Relaxed crystal structures

GaGeO3 (C2/c), relaxed in r2SCAN:
{"group": "C2/c", "cell": {"a": 10.055, "b": 9.145, "c": 5.52, "beta": 106.7}, "sites": [["Ga", "4e", 0, 0.3006, 0.25], ["Ga", "4e", 0, 0.9039, 0.25], ["Ge", "8f", 0.2855, 0.095, 0.2002], ["O", "8f", 0.1041, 0.0677, 0.1159], ["O", "8f", 0.3529, 0.2692, 0.269], ["O", "8f", 0.3557, 0.0072, -0.0183]]}

GaGeO3 (Cc), relaxed in r2SCAN:
{"group": "Cc", "cell": {"a": 10.385, "b": 9.222, "c": 5.436, "beta": 107.21}, "sites": [["Ga", "4a", 0, 0.0867, 0], ["Ga", "4a", 0.0323, 0.3188, 0.5694], ["Ge", "4a", 0.2261, 0.3919, 0.1126], ["Ge", "4a", 0.2834, 0.0904, 0.4242], ["O", "4a", 0.111, 0.0556, 0.3516], ["O", "4a", 0.1149, 0.2472, 0.9651], ["O", "4a", 0.1582, 0.4816, 0.7863], ["O", "4a", 0.3201, 0.2759, 0.4283], ["O", "4a", 0.3581, 0.0109, 0.2037], ["O", "4a", 0.397, 0.443, 0.1437]]}
